Relaxed surfaces of Mn8Si2B3 (Pmmn)

Miller indices refer to the conventional cell with roughly a = 2.9 Å, b = 15.0 Å, c = 6.1 Å. A slab's termination, or an adsorbate's site, needn't be the most stable one. Unless it was free, the lattice is the bulk crystal's, which may come from another functional.

A (001) slab with C added as an adsorbate (B24CMn64Si16, net moment 0.2 μB), relaxed in RPBE with the first 68 atoms held:
105
Lattice="5.9249 0 0 0 15.045 0 0 0 25.6521" pbc="T T F"
Si 0.741 1.731 5.973
Si 3.703 1.731 5.973
Si 0.741 5.791 5.973
Si 3.703 5.791 5.973
Mn 0.741 11.284 6.063
Mn 3.703 11.284 6.063
Mn 2.222 3.761 6.477
Mn 5.184 3.761 6.477
Si 2.222 9.329 6.503
Si 5.184 9.329 6.503
Si 2.222 13.238 6.503
Si 5.184 13.238 6.503
Mn 2.222 0.445 7.499
Mn 5.184 0.445 7.499
Mn 2.222 7.078 7.499
Mn 5.184 7.078 7.499
Mn 2.222 11.284 8.101
Mn 5.184 11.284 8.101
Mn 0.741 2.5 8.246
Mn 3.703 2.5 8.246
Mn 0.741 5.022 8.246
Mn 3.703 5.022 8.246
Mn 0.741 9.172 8.511
Mn 3.703 9.172 8.511
Mn 0.741 13.395 8.511
Mn 3.703 13.395 8.511
B 0.741 0.456 9.063
B 3.703 0.456 9.063
B 2.222 3.761 9.093
B 5.184 3.761 9.093
B 0.741 7.067 9.063
B 3.703 7.067 9.063
B 2.222 7.978 9.547
B 5.184 7.978 9.547
B 0.741 11.284 9.517
B 3.703 11.284 9.517
B 2.222 14.589 9.547
B 5.184 14.589 9.547
Mn 2.222 1.64 10.118
Mn 5.184 1.64 10.118
Mn 2.222 5.882 10.118
Mn 5.184 5.882 10.118
Mn 2.222 10.016 10.335
Mn 5.184 10.016 10.335
Mn 2.222 12.552 10.335
Mn 5.184 12.552 10.335
Mn 0.741 3.761 10.522
Mn 3.703 3.761 10.522
Mn 0.741 7.998 11.16
Mn 3.703 7.998 11.16
Mn 0.741 14.569 11.16
Mn 3.703 14.569 11.16
Mn 0.741 11.284 11.992
Mn 3.703 11.284 11.992
Si 0.741 1.842 12.064
Si 3.703 1.842 12.064
Si 0.741 5.681 12.064
Si 3.703 5.681 12.064
Si 2.222 9.364 12.648
Si 5.184 9.364 12.648
Si 2.222 13.203 12.648
Si 5.184 13.203 12.648
Mn 2.222 3.761 12.72
Mn 5.184 3.761 12.72
Mn 2.222 0.476 13.552
Mn 5.184 0.476 13.552
Mn 2.222 7.047 13.552
Mn 5.184 7.047 13.552
Mn 2.296 11.284 14.194
Mn 5.11 11.284 14.194
Mn 0.741 2.509 14.401
Mn 3.703 2.507 14.395
Mn 0.741 5.013 14.401
Mn 3.703 5.016 14.395
Mn 0.741 9.158 14.587
Mn 0.741 13.409 14.587
Mn 3.703 9.186 14.665
Mn 3.703 13.382 14.665
B 0.741 0.462 15.174
B 3.703 0.458 15.173
B 0.741 7.061 15.174
B 3.703 7.065 15.173
B 2.226 3.761 15.297
B 5.18 3.761 15.296
B 0.741 11.284 15.488
B 2.213 7.981 15.639
B 5.193 7.981 15.639
B 2.213 14.587 15.639
B 5.193 14.587 15.639
B 3.703 11.284 15.752
Mn 2.226 1.618 16.123
Mn 5.18 1.618 16.123
Mn 2.226 5.905 16.123
Mn 5.18 5.905 16.123
Mn 2.149 9.992 16.591
Mn 5.257 9.992 16.591
Mn 2.149 12.576 16.591
Mn 5.257 12.576 16.591
Mn 0.74 3.761 16.899
Mn 3.703 3.761 16.914
C 0.741 11.284 17.159
Mn 0.741 7.797 17.332
Mn 3.703 7.922 17.268
Mn 3.703 14.645 17.268
Mn 0.741 14.771 17.332

A (001) slab with N added as an adsorbate (B24Mn64NSi16, net moment 2.3 μB), relaxed in r2SCAN with the first 52 atoms held:
105
Lattice="6.0284 0 0 0 15.2289 0 0 0 25.7371" pbc="T T F"
Si 0.754 1.823 5.963
Si 3.768 1.823 5.963
Si 0.754 5.792 5.963
Si 3.768 5.792 5.963
Mn 0.754 11.422 5.969
Mn 3.768 11.422 5.969
Si 2.261 9.497 6.429
Si 5.275 9.497 6.429
Si 2.261 13.346 6.429
Si 5.275 13.346 6.429
Mn 2.261 3.807 6.468
Mn 5.275 3.807 6.468
Mn 2.261 0.446 7.41
Mn 5.275 0.446 7.41
Mn 2.261 7.168 7.41
Mn 5.275 7.168 7.41
Mn 2.261 11.422 8.071
Mn 5.275 11.422 8.071
Mn 0.754 2.507 8.332
Mn 3.768 2.507 8.332
Mn 0.754 5.107 8.332
Mn 3.768 5.107 8.332
Mn 0.754 9.291 8.415
Mn 3.768 9.291 8.415
Mn 0.754 13.552 8.415
Mn 3.768 13.552 8.415
B 0.754 0.416 9.088
B 3.768 0.416 9.088
B 0.754 7.198 9.088
B 3.768 7.198 9.088
B 2.261 3.807 9.164
B 5.275 3.807 9.164
B 2.261 8.037 9.532
B 5.275 8.037 9.532
B 0.754 11.422 9.474
B 3.768 11.422 9.474
B 2.261 14.806 9.532
B 5.275 14.806 9.532
Mn 2.261 1.654 10.205
Mn 5.275 1.654 10.205
Mn 2.261 5.96 10.205
Mn 5.275 5.96 10.205
Mn 2.261 10.112 10.253
Mn 5.275 10.112 10.253
Mn 2.261 12.731 10.253
Mn 5.275 12.731 10.253
Mn 0.754 3.807 10.553
Mn 3.768 3.807 10.553
Mn 0.754 8.074 11.211
Mn 3.768 8.074 11.211
Mn 0.754 14.769 11.211
Mn 3.768 14.769 11.211
Mn 0.754 11.43 12.039
Mn 3.768 11.43 12.039
Si 0.755 1.907 12.13
Si 3.766 1.907 12.13
Si 0.747 5.702 12.123
Si 3.774 5.702 12.123
Si 2.261 9.518 12.617
Si 5.275 9.525 12.619
Si 2.261 13.33 12.632
Si 5.275 13.331 12.629
Mn 2.261 3.811 12.699
Mn 5.275 3.807 12.698
Mn 2.261 0.485 13.524
Mn 5.275 0.489 13.52
Mn 2.261 7.112 13.486
Mn 5.275 7.133 13.509
Mn 2.261 11.416 14.232
Mn 5.275 11.422 14.238
Mn 0.756 2.531 14.475
Mn 3.766 2.531 14.475
Mn 0.745 5.081 14.472
Mn 3.776 5.081 14.472
Mn 0.751 9.284 14.547
Mn 3.77 9.284 14.547
Mn 0.75 13.575 14.556
Mn 3.771 13.575 14.556
B 0.754 0.435 15.19
B 3.767 0.435 15.19
B 2.261 3.816 15.188
B 5.275 3.81 15.196
B 0.742 7.166 15.176
B 3.779 7.166 15.176
B 2.261 8.007 15.493
B 5.275 8.015 15.642
B 0.765 11.401 15.604
B 3.756 11.401 15.604
B 2.261 14.814 15.636
B 5.275 14.819 15.628
Mn 2.261 1.691 16.284
Mn 5.275 1.693 16.278
Mn 2.261 5.944 16.266
Mn 5.275 5.938 16.308
Mn 2.261 10.117 16.53
Mn 5.275 10.084 16.494
Mn 2.261 12.724 16.523
Mn 5.275 12.73 16.532
Mn 0.759 3.805 16.908
Mn 3.762 3.805 16.908
Mn 0.896 8.055 17.22
Mn 3.625 8.055 17.22
Mn 0.753 14.846 17.312
Mn 3.768 14.846 17.312
N 2.261 9 17.995

A (001) slab with N added as an adsorbate (B24Mn64NSi16, net moment 3.2 μB), relaxed in r2SCAN with the first 52 atoms held:
105
Lattice="6.0284 0 0 0 15.2289 0 0 0 25.7371" pbc="T T F"
Si 0.754 1.823 5.963
Si 3.768 1.823 5.963
Si 0.754 5.792 5.963
Si 3.768 5.792 5.963
Mn 0.754 11.422 5.969
Mn 3.768 11.422 5.969
Si 2.261 9.497 6.429
Si 5.275 9.497 6.429
Si 2.261 13.346 6.429
Si 5.275 13.346 6.429
Mn 2.261 3.807 6.468
Mn 5.275 3.807 6.468
Mn 2.261 0.446 7.41
Mn 5.275 0.446 7.41
Mn 2.261 7.168 7.41
Mn 5.275 7.168 7.41
Mn 2.261 11.422 8.071
Mn 5.275 11.422 8.071
Mn 0.754 2.507 8.332
Mn 3.768 2.507 8.332
Mn 0.754 5.107 8.332
Mn 3.768 5.107 8.332
Mn 0.754 9.291 8.415
Mn 3.768 9.291 8.415
Mn 0.754 13.552 8.415
Mn 3.768 13.552 8.415
B 0.754 0.416 9.088
B 3.768 0.416 9.088
B 0.754 7.198 9.088
B 3.768 7.198 9.088
B 2.261 3.807 9.164
B 5.275 3.807 9.164
B 2.261 8.037 9.532
B 5.275 8.037 9.532
B 0.754 11.422 9.474
B 3.768 11.422 9.474
B 2.261 14.806 9.532
B 5.275 14.806 9.532
Mn 2.261 1.654 10.205
Mn 5.275 1.654 10.205
Mn 2.261 5.96 10.205
Mn 5.275 5.96 10.205
Mn 2.261 10.112 10.253
Mn 5.275 10.112 10.253
Mn 2.261 12.731 10.253
Mn 5.275 12.731 10.253
Mn 0.754 3.807 10.553
Mn 3.768 3.807 10.553
Mn 0.754 8.074 11.211
Mn 3.768 8.074 11.211
Mn 0.754 14.769 11.211
Mn 3.768 14.769 11.211
Mn 0.754 11.423 12.049
Mn 3.768 11.407 12.042
Si 0.754 1.907 12.112
Si 3.768 1.914 12.112
Si 0.754 5.712 12.136
Si 3.768 5.714 12.134
Si 2.258 9.513 12.642
Si 5.277 9.513 12.642
Si 2.278 13.321 12.624
Si 5.258 13.321 12.624
Mn 2.258 3.815 12.701
Mn 5.278 3.815 12.701
Mn 2.276 0.475 13.481
Mn 5.259 0.475 13.481
Mn 2.256 7.127 13.533
Mn 5.279 7.127 13.533
Mn 2.27 11.43 14.246
Mn 5.265 11.43 14.246
Mn 0.754 2.514 14.439
Mn 3.768 2.531 14.441
Mn 0.754 5.075 14.499
Mn 3.768 5.084 14.494
Mn 0.754 13.569 14.529
Mn 0.754 9.27 14.582
Mn 3.768 9.269 14.582
Mn 3.768 13.59 14.571
B 0.754 0.415 15.073
B 3.768 0.483 15.19
B 2.251 3.771 15.229
B 5.284 3.771 15.229
B 0.754 7.178 15.207
B 3.768 7.167 15.212
B 2.262 8.015 15.647
B 5.274 8.015 15.647
B 0.754 11.408 15.591
B 3.768 11.46 15.619
B 2.254 14.84 15.62
B 5.282 14.84 15.62
Mn 2.24 1.662 16.264
Mn 5.296 1.662 16.264
Mn 2.24 5.898 16.321
Mn 5.296 5.898 16.321
Mn 2.226 12.771 16.541
Mn 5.31 12.771 16.541
Mn 2.267 10.126 16.55
Mn 5.268 10.126 16.55
Mn 3.768 3.768 16.874
Mn 0.754 3.709 16.951
Mn 0.754 8.018 17.319
Mn 3.768 8.014 17.319
Mn 3.768 14.894 17.296
Mn 0.754 15.03 17.29
N 0.754 1.814 17.418

A (001) slab with N added as an adsorbate (B24Mn64NSi16, net moment 2.6 μB), relaxed in r2SCAN with the first 52 atoms held:
105
Lattice="6.0284 0 0 0 15.2289 0 0 0 25.7371" pbc="T T F"
Si 0.754 1.823 5.963
Si 3.768 1.823 5.963
Si 0.754 5.792 5.963
Si 3.768 5.792 5.963
Mn 0.754 11.422 5.969
Mn 3.768 11.422 5.969
Si 2.261 9.497 6.429
Si 5.275 9.497 6.429
Si 2.261 13.346 6.429
Si 5.275 13.346 6.429
Mn 2.261 3.807 6.468
Mn 5.275 3.807 6.468
Mn 2.261 0.446 7.41
Mn 5.275 0.446 7.41
Mn 2.261 7.168 7.41
Mn 5.275 7.168 7.41
Mn 2.261 11.422 8.071
Mn 5.275 11.422 8.071
Mn 0.754 2.507 8.332
Mn 3.768 2.507 8.332
Mn 0.754 5.107 8.332
Mn 3.768 5.107 8.332
Mn 0.754 9.291 8.415
Mn 3.768 9.291 8.415
Mn 0.754 13.552 8.415
Mn 3.768 13.552 8.415
B 0.754 0.416 9.088
B 3.768 0.416 9.088
B 0.754 7.198 9.088
B 3.768 7.198 9.088
B 2.261 3.807 9.164
B 5.275 3.807 9.164
B 2.261 8.037 9.532
B 5.275 8.037 9.532
B 0.754 11.422 9.474
B 3.768 11.422 9.474
B 2.261 14.806 9.532
B 5.275 14.806 9.532
Mn 2.261 1.654 10.205
Mn 5.275 1.654 10.205
Mn 2.261 5.96 10.205
Mn 5.275 5.96 10.205
Mn 2.261 10.112 10.253
Mn 5.275 10.112 10.253
Mn 2.261 12.731 10.253
Mn 5.275 12.731 10.253
Mn 0.754 3.807 10.553
Mn 3.768 3.807 10.553
Mn 0.754 8.074 11.211
Mn 3.768 8.074 11.211
Mn 0.754 14.769 11.211
Mn 3.768 14.769 11.211
Mn 3.768 11.444 12.035
Si 0.754 1.907 12.13
Si 3.768 1.905 12.129
Si 0.754 5.713 12.128
Si 3.768 5.712 12.121
Mn 0.754 11.405 12.051
Si 2.298 9.518 12.621
Si 5.238 9.518 12.621
Si 2.252 13.325 12.632
Si 5.284 13.325 12.632
Mn 2.261 3.811 12.695
Mn 5.275 3.811 12.695
Mn 2.259 0.486 13.519
Mn 5.276 0.486 13.519
Mn 2.271 7.139 13.514
Mn 5.264 7.139 13.514
Mn 2.282 11.409 14.242
Mn 5.253 11.409 14.242
Mn 0.754 2.534 14.472
Mn 3.768 2.529 14.47
Mn 0.754 5.083 14.464
Mn 3.768 5.084 14.456
Mn 0.754 9.273 14.483
Mn 3.768 9.304 14.607
Mn 0.754 13.578 14.557
Mn 3.768 13.571 14.55
B 0.754 0.433 15.185
B 3.768 0.44 15.19
B 2.26 3.812 15.178
B 5.275 3.812 15.178
B 0.754 7.158 15.157
B 3.768 7.194 15.177
B 0.754 11.502 15.544
B 2.251 8.027 15.612
B 5.285 8.027 15.612
B 3.768 11.338 15.642
B 2.261 14.819 15.629
B 5.274 14.819 15.629
Mn 2.251 1.697 16.28
Mn 5.285 1.697 16.28
Mn 2.29 5.929 16.262
Mn 5.246 5.929 16.262
Mn 2.289 12.73 16.526
Mn 5.247 12.73 16.526
Mn 2.129 10.112 16.579
Mn 5.406 10.112 16.579
Mn 0.754 3.836 16.896
Mn 3.768 3.814 16.893
Mn 0.754 7.943 17.184
Mn 3.768 7.973 17.279
Mn 0.754 14.845 17.305
Mn 3.768 14.847 17.306
N 0.754 9.631 17.744

A (001) slab with O added as an adsorbate (B24Mn64OSi16, net moment 3.6 μB), relaxed in r2SCAN with the first 52 atoms held:
105
Lattice="6.0284 0 0 0 15.2289 0 0 0 25.7371" pbc="T T F"
Si 0.754 1.823 5.963
Si 3.768 1.823 5.963
Si 0.754 5.792 5.963
Si 3.768 5.792 5.963
Mn 0.754 11.422 5.969
Mn 3.768 11.422 5.969
Si 2.261 9.497 6.429
Si 5.275 9.497 6.429
Si 2.261 13.346 6.429
Si 5.275 13.346 6.429
Mn 2.261 3.807 6.468
Mn 5.275 3.807 6.468
Mn 2.261 0.446 7.41
Mn 5.275 0.446 7.41
Mn 2.261 7.168 7.41
Mn 5.275 7.168 7.41
Mn 2.261 11.422 8.071
Mn 5.275 11.422 8.071
Mn 0.754 2.507 8.332
Mn 3.768 2.507 8.332
Mn 0.754 5.107 8.332
Mn 3.768 5.107 8.332
Mn 0.754 9.291 8.415
Mn 3.768 9.291 8.415
Mn 0.754 13.552 8.415
Mn 3.768 13.552 8.415
B 0.754 0.416 9.088
B 3.768 0.416 9.088
B 0.754 7.198 9.088
B 3.768 7.198 9.088
B 2.261 3.807 9.164
B 5.275 3.807 9.164
B 2.261 8.037 9.532
B 5.275 8.037 9.532
B 0.754 11.422 9.474
B 3.768 11.422 9.474
B 2.261 14.806 9.532
B 5.275 14.806 9.532
Mn 2.261 1.654 10.205
Mn 5.275 1.654 10.205
Mn 2.261 5.96 10.205
Mn 5.275 5.96 10.205
Mn 2.261 10.112 10.253
Mn 5.275 10.112 10.253
Mn 2.261 12.731 10.253
Mn 5.275 12.731 10.253
Mn 0.754 3.807 10.553
Mn 3.768 3.807 10.553
Mn 0.754 8.074 11.211
Mn 3.768 8.074 11.211
Mn 0.754 14.769 11.211
Mn 3.768 14.769 11.211
Mn 0.753 11.429 12.043
Mn 3.769 11.429 12.043
Si 0.756 1.908 12.128
Si 3.766 1.908 12.128
Si 0.745 5.703 12.125
Si 3.776 5.703 12.125
Si 2.261 9.519 12.614
Si 5.275 9.522 12.622
Si 2.261 13.33 12.635
Si 5.275 13.333 12.633
Mn 2.261 3.815 12.702
Mn 5.275 3.807 12.695
Mn 2.261 0.488 13.518
Mn 5.275 0.491 13.516
Mn 2.261 7.116 13.484
Mn 5.275 7.13 13.509
Mn 2.261 11.419 14.244
Mn 5.275 11.427 14.241
Mn 0.753 2.533 14.469
Mn 3.769 2.533 14.469
Mn 0.745 5.086 14.476
Mn 3.777 5.086 14.476
Mn 0.755 9.275 14.534
Mn 3.766 9.275 14.534
Mn 0.752 13.584 14.559
Mn 3.769 13.584 14.559
B 0.754 0.443 15.185
B 3.767 0.443 15.185
B 2.261 3.813 15.169
B 5.275 3.81 15.192
B 0.74 7.17 15.179
B 3.781 7.17 15.179
B 2.261 8.02 15.508
B 5.275 8.015 15.648
B 0.763 11.443 15.605
B 3.759 11.443 15.605
B 2.261 14.825 15.631
B 5.275 14.827 15.626
Mn 2.261 1.698 16.272
Mn 5.275 1.699 16.271
Mn 2.261 5.948 16.261
Mn 5.275 5.934 16.317
Mn 2.261 10.133 16.526
Mn 5.275 10.101 16.472
Mn 2.261 12.747 16.535
Mn 5.275 12.741 16.534
Mn 0.763 3.803 16.908
Mn 3.759 3.803 16.908
Mn 0.878 8.067 17.234
Mn 3.643 8.067 17.234
Mn 0.75 14.862 17.31
Mn 3.771 14.862 17.31
O 2.261 9.02 18.119
